Relaxed structures: I4/mmm In(110) on Pnma NdBO3(101)

9 cells of In(110) on 2 of NdBO3(101), with [1-1-1] along [10-1]; the film is strained by +1.2% and −1.0% in the plane and +0.0% along its normal. The learned potential PET-MAD placed the film on the substrate, for up to three pairs of terminations. DFT then relaxed up to 6 Å on each side of the interface, with the rest of the substrate held and the rest of the film rigid, and the same atoms of each slab alone.

The interface (B32In45Nd32O96), relaxed in r2SCAN+rVV10:
205
Lattice="0 9.882 0 -10.0794 0 0 0 0 43.2" pbc="T T F"
O -7.518 9.73 6.667
O -5.092 9.722 6.662
O -2.479 9.73 6.667
O -0.052 9.722 6.662
B -6.303 0.336 7.036
B -1.263 0.336 7.036
Nd -8.824 1.925 7.181
Nd -3.784 1.925 7.181
O -9.998 4.059 7.519
O -4.958 4.059 7.519
O -7.648 4.036 7.551
O -2.608 4.036 7.551
O -6.295 1.481 7.838
O -1.256 1.481 7.838
B -8.822 4.675 7.817
B -3.783 4.675 7.817
Nd -8.822 8.095 7.812
Nd -3.782 8.095 7.812
O -6.3 7.421 8.342
O -1.261 7.421 8.342
O -8.817 5.838 8.57
O -3.777 5.838 8.57
Nd -6.302 5.14 9.265
Nd -1.262 5.14 9.265
B -6.3 8.417 9.277
B -1.26 8.417 9.277
O -8.818 1.739 9.492
O -3.778 1.739 9.492
O -7.477 8.977 9.704
O -5.121 8.975 9.702
O -2.437 8.977 9.704
O -0.081 8.975 9.702
B -8.817 2.937 10.182
B -3.777 2.937 10.182
Nd -6.298 1.344 10.271
Nd -1.258 1.344 10.271
O -9.998 3.482 10.587
O -7.638 3.475 10.6
O -4.959 3.482 10.587
O -2.598 3.475 10.6
O -7.479 6.395 11.398
O -5.123 6.393 11.396
O -2.44 6.395 11.398
O -0.083 6.393 11.396
B -6.301 6.934 11.835
B -1.261 6.934 11.835
Nd -8.819 8.481 11.758
Nd -3.78 8.481 11.758
O -10.003 0.837 12.297
O -7.636 0.837 12.297
O -4.963 0.837 12.297
O -2.596 0.837 12.297
Nd -8.819 4.672 12.587
Nd -3.78 4.672 12.587
O -6.3 8.085 12.601
O -1.26 8.085 12.601
B -8.819 1.421 12.679
B -3.78 1.421 12.679
O -6.3 4.05 13.24
O -1.26 4.05 13.24
O -8.819 2.479 13.544
O -3.78 2.479 13.544
B -6.3 5.109 14.105
B -1.26 5.109 14.105
Nd -6.3 1.858 14.196
Nd -1.26 1.858 14.196
O -8.819 8.326 14.182
O -3.78 8.326 14.182
O -7.483 5.692 14.486
O -5.116 5.692 14.486
O -2.443 5.692 14.486
O -0.076 5.692 14.486
B -8.819 9.496 14.889
B -3.78 9.496 14.889
Nd -6.3 7.92 14.987
Nd -1.26 7.92 14.987
O -10.003 0.17 15.311
O -7.636 0.17 15.311
O -4.963 0.17 15.311
O -2.596 0.17 15.311
O -7.483 3.077 16.127
O -5.116 3.077 16.127
O -2.443 3.077 16.127
O -0.076 3.077 16.127
B -6.3 3.633 16.548
B -1.26 3.633 16.548
Nd -8.819 5.209 16.45
Nd -3.78 5.209 16.45
O -10.003 7.437 16.951
O -7.636 7.437 16.951
O -4.963 7.437 16.951
O -2.596 7.437 16.951
Nd -8.819 1.39 17.241
Nd -3.78 1.39 17.241
O -6.3 4.803 17.255
O -1.26 4.803 17.255
B -8.819 8.02 17.333
B -3.78 8.02 17.333
O -6.3 0.768 17.894
O -1.26 0.768 17.894
O -8.819 9.079 18.198
O -3.78 9.079 18.198
B -6.3 1.827 18.759
B -1.26 1.827 18.759
O -8.819 5.044 18.837
O -3.78 5.044 18.837
Nd -6.3 8.457 18.851
Nd -1.26 8.457 18.851
O -7.483 2.41 19.141
O -5.116 2.41 19.141
O -2.443 2.41 19.141
O -0.076 2.41 19.141
Nd -6.306 4.648 19.627
Nd -1.248 4.647 19.628
B -8.819 6.215 19.558
B -3.779 6.205 19.562
O -10.006 6.759 19.972
O -7.632 6.759 19.973
O -4.961 6.755 19.988
O -2.597 6.753 19.991
O -7.477 9.681 20.744
O -0.071 9.673 20.744
O -5.113 9.638 20.836
O -2.437 9.64 20.823
Nd -8.815 1.904 21.095
Nd -3.776 1.896 21.106
B -6.303 0.333 21.196
B -1.246 0.332 21.183
O -4.955 4.149 21.6
O -2.595 4.143 21.602
O -9.996 4.171 21.618
O -7.637 4.168 21.616
O -1.253 1.538 21.842
O -6.292 1.534 21.864
B -8.815 4.743 22.029
B -3.774 4.712 22.013
Nd -8.808 8.019 22.018
Nd -3.775 7.952 21.971
O -6.259 7.265 22.686
O -1.288 7.272 22.68
O -3.771 5.733 22.921
O -8.813 5.764 22.936
Nd -6.281 5.039 23.447
Nd -1.267 5.047 23.446
O -8.818 1.704 23.475
O -3.763 1.661 23.508
B -6.278 8.399 23.462
B -1.259 8.406 23.452
O -7.409 9.123 23.619
O -0.12 9.113 23.629
O -5.082 8.939 23.894
O -2.456 8.968 23.864
Nd -6.269 1.296 24.193
Nd -1.246 1.308 24.169
B -8.808 2.871 24.202
B -3.761 2.868 24.216
O -10.021 3.401 24.545
O -7.591 3.388 24.546
O -4.978 3.397 24.519
O -2.546 3.396 24.528
In -3.722 8.372 25.651
In -4.369 5.561 26.711
In -0.681 7.085 26.837
In -7.501 7.104 26.867
In -0.517 3.9 26.998
In -7.351 3.915 27.062
In -7.462 0.569 27.322
In -0.677 0.563 27.433
In -4.032 0.804 27.47
In -2.427 5.526 29.32
In -2.385 8.592 29.418
In -5.697 8.701 29.397
In -5.695 2.498 29.486
In -2.37 2.505 29.487
In -9.128 5.593 29.499
In -5.784 5.615 29.512
In -9.053 8.777 29.516
In -9.079 2.387 29.562
In -7.419 2.161 32.117
In -4.059 2.161 32.117
In -0.7 2.161 32.117
In -7.419 5.455 32.117
In -4.059 5.455 32.117
In -0.7 5.455 32.117
In -7.419 8.749 32.117
In -4.059 8.749 32.117
In -0.7 8.749 32.117
In -9.098 0.509 34.452
In -5.738 0.509 34.452
In -2.379 0.509 34.452
In -9.098 3.803 34.452
In -5.738 3.803 34.452
In -2.379 3.803 34.452
In -9.098 7.097 34.452
In -5.738 7.097 34.452
In -2.379 7.097 34.452
In -7.418 2.16 36.787
In -4.058 2.16 36.787
In -0.699 2.16 36.787
In -7.418 5.454 36.787
In -4.058 5.454 36.787
In -0.699 5.454 36.787
In -7.418 8.748 36.787
In -4.058 8.748 36.787
In -0.699 8.748 36.787

The strained slab of I4/mmm In(110) alone (In45), relaxed in r2SCAN+rVV10:
45
Lattice="0 9.882 0 -10.0794 0 0 0 0 22.4" pbc="T T F"
In -7.245 0.816 6.392
In -3.899 0.816 6.388
In -0.535 0.821 6.384
In -7.253 4.114 6.385
In -3.885 4.112 6.389
In -0.529 4.116 6.394
In -7.252 7.409 6.391
In -3.883 7.405 6.385
In -0.524 7.409 6.392
In -8.933 2.467 8.818
In -5.575 2.471 8.821
In -2.217 2.463 8.821
In -8.93 5.764 8.825
In -5.572 5.762 8.815
In -2.212 5.761 8.824
In -8.933 9.062 8.822
In -5.569 9.051 8.824
In -2.213 9.055 8.818
In -7.257 0.826 11.202
In -3.898 0.826 11.202
In -0.538 0.826 11.202
In -7.257 4.12 11.202
In -3.898 4.12 11.202
In -0.538 4.12 11.202
In -7.257 7.414 11.202
In -3.898 7.414 11.202
In -0.538 7.414 11.202
In -8.936 2.467 13.536
In -5.577 2.467 13.536
In -2.217 2.467 13.536
In -8.936 5.761 13.536
In -5.577 5.761 13.536
In -2.217 5.761 13.536
In -8.936 9.055 13.536
In -5.577 9.055 13.536
In -2.217 9.055 13.536
In -7.256 0.824 15.872
In -3.896 0.824 15.872
In -0.537 0.824 15.872
In -7.256 4.118 15.872
In -3.896 4.118 15.872
In -0.537 4.118 15.872
In -7.256 7.412 15.872
In -3.896 7.412 15.872
In -0.537 7.412 15.872
